Relaxed surfaces of Ni2In (P63/mmc)

Miller indices refer to the conventional cell with roughly a = 4.2 Å, c = 5.1 Å. A slab's termination, or an adsorbate's site, needn't be the most stable one. Unless it was free, the lattice is the bulk crystal's, which may come from another functional.

A (0001) slab (12 In and 24 Ni atoms), relaxed in r2SCAN with the first 14 atoms held:
36
Lattice="4.2624 0 0 0 7.3827 0 0 0 29.9013" pbc="T T F"
Ni 0 0 12.357
Ni 2.131 3.691 12.357
Ni 2.131 1.23 13.654
In 0 2.461 13.654
Ni 0 4.922 13.654
In 2.131 6.152 13.654
Ni 0 0 14.951
Ni 2.131 3.691 14.951
In 2.131 1.23 16.247
Ni 0 2.461 16.247
In 0 4.922 16.247
Ni 2.131 6.152 16.247
Ni 0 0 17.544
Ni 2.131 3.691 17.544
In 2.131 5.147 7.549
Ni 0 6.663 7.709
In 0 1.938 8.283
Ni 2.131 0.317 8.555
Ni 0 4.431 8.797
Ni 2.131 3.358 9.738
Ni 0 7.24 9.914
Ni 2.131 5.821 10.054
Ni 0 2.441 10.907
In 2.131 0.991 11.08
In 0 4.957 11.219
In 2.131 6.117 18.682
In 0 2.7 18.822
Ni 2.131 1.251 18.994
Ni 0 5.253 19.848
Ni 2.131 3.834 19.987
Ni 0 0.333 20.164
Ni 2.131 6.643 21.104
Ni 0 3.375 21.346
In 2.131 1.754 21.618
Ni 2.131 4.411 22.193
In 0 5.927 22.353

A (0001) slab (6 In and 12 Ni atoms), relaxed in r2SCAN with the first 6 atoms held:
18
Lattice="4.2624 0 0 -2.1312 3.6913 0 0 0 28.6046" pbc="T T F"
In 2.131 1.23 12.357
Ni 0 2.461 12.357
Ni 0 0 13.654
Ni 2.131 1.23 14.951
In 0 2.461 14.951
Ni 0 0 16.247
In 2.131 1.23 6.849
Ni 0 2.461 7.49
Ni 0 0 8.37
Ni 2.131 1.23 9.421
In 0 2.461 9.923
Ni 0 0 11.003
In 2.131 1.23 17.416
Ni 0 2.461 18.014
Ni 0 0 18.757
Ni 2.131 1.23 19.923
In 0 2.461 20.673
Ni 0 0 21.025

A (10-11) slab (20 In and 40 Ni atoms), relaxed in r2SCAN with the first 30 atoms held:
60
Lattice="6.7137 0 0 -2.7061 8.0839 0 0 0 29.3777" pbc="T T F"
In 3.656 1.224 11.431
In 2.303 5.266 11.431
Ni 1.302 2.683 11.681
Ni -0.052 6.725 11.681
In 0.3 0.1 11.932
In -1.053 4.142 11.932
Ni 5.66 1.895 12.934
Ni 4.307 5.937 12.934
Ni 3.305 3.354 13.185
Ni 1.952 7.396 13.185
Ni 2.303 0.771 13.436
Ni 0.95 4.813 13.436
In 0.95 2.566 14.438
In -0.403 6.608 14.438
Ni 5.309 4.025 14.689
Ni 3.956 8.067 14.689
In 4.307 1.442 14.939
In 2.954 5.484 14.939
Ni 2.954 3.236 15.942
Ni 1.601 7.278 15.942
Ni 1.952 0.654 16.193
Ni 0.599 4.695 16.193
Ni -0.403 2.113 16.443
Ni -1.756 6.155 16.443
In 4.958 3.907 17.446
In 3.605 7.949 17.446
Ni 3.956 1.324 17.696
Ni 2.603 5.366 17.696
In 1.601 2.783 17.947
In 0.248 6.825 17.947
In 2.225 7.697 7.031
Ni 2.254 0.424 7.506
Ni -0.168 1.288 8.182
Ni -2.22 7.011 8.182
In 1.925 2.862 8.323
In 5.144 3.951 8.381
Ni 4.084 1.394 8.821
Ni 2.725 5.393 8.825
In 0.336 6.657 9.091
Ni 1.471 0.598 9.784
Ni 2.831 7.715 9.775
Ni 0.529 4.25 9.874
Ni 5.988 2.063 10.331
Ni 3.571 3.456 10.308
Ni 4.661 6.007 10.302
Ni 5.984 1.944 19.047
Ni 1.687 0.551 19.07
Ni 4.605 6.084 19.075
Ni 2.022 7.841 19.504
Ni 3.787 3.409 19.593
Ni -0.279 4.376 19.603
In 2.216 5.434 20.287
Ni 1.173 2.613 20.556
Ni -0.174 6.699 20.553
In 0.113 0.056 20.997
In 3.333 1.146 21.055
Ni 5.426 2.719 21.196
Ni 4.772 5.08 21.195
Ni 3.003 3.583 21.871
In 0.326 4.394 22.346

A (10-10) slab (16 In and 32 Ni atoms), relaxed in r2SCAN with the first 20 atoms held:
48
Lattice="5.1871 0 0 0 8.5248 0 0 0 29.1054" pbc="T T F"
Ni 0 0 12.092
Ni 2.594 0 12.092
Ni 0 4.262 12.092
Ni 2.594 4.262 12.092
Ni 1.297 2.131 13.322
In 3.89 2.131 13.322
Ni 1.297 6.394 13.322
In 3.89 6.394 13.322
In 1.297 0 14.553
Ni 3.89 0 14.553
In 1.297 4.262 14.553
Ni 3.89 4.262 14.553
Ni 0 2.131 15.783
Ni 2.594 2.131 15.783
Ni 0 6.394 15.783
Ni 2.594 6.394 15.783
Ni 1.297 0 17.014
In 3.89 0 17.014
Ni 1.297 4.262 17.014
In 3.89 4.262 17.014
In 1.297 0 7.191
Ni 3.89 0 7.52
In 3.89 4.262 8.112
Ni 2.602 1.956 8.54
Ni 5.179 1.956 8.54
Ni 2.602 6.569 8.54
Ni 5.179 6.569 8.54
Ni 1.297 4.262 9.012
Ni 1.297 0 9.785
In 3.89 0 9.965
Ni 3.89 3.009 10.425
Ni 3.89 5.516 10.425
In 1.297 2.319 10.818
In 1.297 6.205 10.818
In 1.297 2.138 18.261
In 1.297 6.387 18.261
Ni 3.89 2.14 18.427
Ni 3.89 6.385 18.427
Ni 2.619 4.262 19.32
Ni 5.162 4.262 19.32
Ni 0.035 0 19.439
Ni 2.558 0 19.439
Ni 1.297 1.809 20.725
Ni 1.297 6.716 20.725
In 3.89 1.733 20.979
In 3.89 6.791 20.979
Ni 3.89 4.262 21.363
In 1.297 4.262 21.638

A (11-23) slab (32 In and 64 Ni atoms), relaxed in r2SCAN with the first 34 atoms held:
96
Lattice="9.0228 0 0 2.982 13.4732 0 0 0 25.0818" pbc="T T F"
In 5.741 1.226 10.862
Ni 4.734 3.471 10.862
In 2.721 7.962 10.862
Ni 10.737 10.208 10.862
Ni 2.982 1.337 11.198
Ni 8.984 8.074 11.198
In 9.246 1.448 11.534
Ni 7.232 5.939 11.534
In 6.225 8.185 11.534
Ni 4.212 12.676 11.534
Ni 4.473 6.051 11.87
Ni 10.475 12.787 11.87
In 2.721 3.917 12.205
Ni 1.714 6.162 12.205
In 8.723 10.653 12.205
Ni 7.716 12.899 12.205
Ni 8.984 4.028 12.541
Ni 5.964 10.765 12.541
Ni 7.232 1.894 12.877
In 6.225 4.14 12.877
Ni 4.212 8.631 12.877
In 3.205 10.876 12.877
Ni 4.473 2.006 13.212
Ni 10.475 8.742 13.212
Ni 1.714 2.117 13.548
In 8.723 6.608 13.548
Ni 7.716 8.853 13.548
In 5.703 13.345 13.548
Ni 5.964 6.719 13.884
Ni 11.966 13.456 13.884
In 6.225 0.094 14.219
Ni 4.212 4.585 14.219
In 3.205 6.831 14.219
Ni 10.214 11.322 14.219
In 2.176 2.209 7.134
Ni 0.225 0.273 7.49
In 5.546 0.453 7.618
Ni 5.794 13.126 7.72
In 3.332 6.749 7.856
In 5.306 10.392 7.864
Ni 10.088 11.976 7.867
Ni 1.528 4.722 8.067
Ni 7.652 11.53 8.063
In 8.513 2.846 8.212
Ni 8.21 5.452 8.194
Ni 3.839 3.942 8.444
In 9.322 9.541 8.641
Ni 2.974 9.299 8.701
Ni 5.943 2.776 8.754
Ni 10.019 7.099 8.894
Ni 3.792 1.626 9.021
Ni 5.163 8.131 9.174
Ni 7.695 0.641 9.327
In 5.802 5.452 9.33
Ni 1.443 0.719 9.395
Ni 7.576 7.436 9.352
In 3.007 11.906 9.413
Ni 1.989 3.066 9.791
Ni 7.065 9.882 9.854
Ni 9.046 12.07 9.994
Ni 2.945 5.379 10.064
In 6.328 12.363 10.151
In 9.328 5.15 10.35
Ni 7.373 3.344 10.646
Ni 4.501 10.105 10.6
Ni 7.576 11.449 14.436
Ni 1.425 4.688 14.482
In 5.62 9.643 14.732
In 8.62 2.429 14.931
Ni 2.981 9.414 15.018
Ni 5.903 2.723 15.088
Ni 7.884 4.911 15.227
Ni 3.936 11.727 15.291
Ni 1.5 0.601 15.687
In 2.919 2.887 15.669
Ni 7.373 7.357 15.73
Ni 4.271 0.679 15.755
In 9.147 9.341 15.752
Ni 9.785 6.662 15.907
Ni 11.156 13.167 16.061
Ni 4.929 7.694 16.188
Ni 9.005 12.017 16.328
In 5.626 5.251 16.441
Ni 2.951 5.494 16.381
Ni 11.109 10.851 16.638
Ni 6.738 9.341 16.887
In 6.436 11.947 16.87
Ni 7.296 3.263 17.019
Ni 4.398 10.071 17.014
Ni 4.86 2.817 17.215
In 9.643 4.401 17.218
In 2.594 8.044 17.226
Ni 9.154 1.666 17.361
In 6.42 0.866 17.463
Ni 2.719 1.047 17.592
In 3.75 12.584 17.948
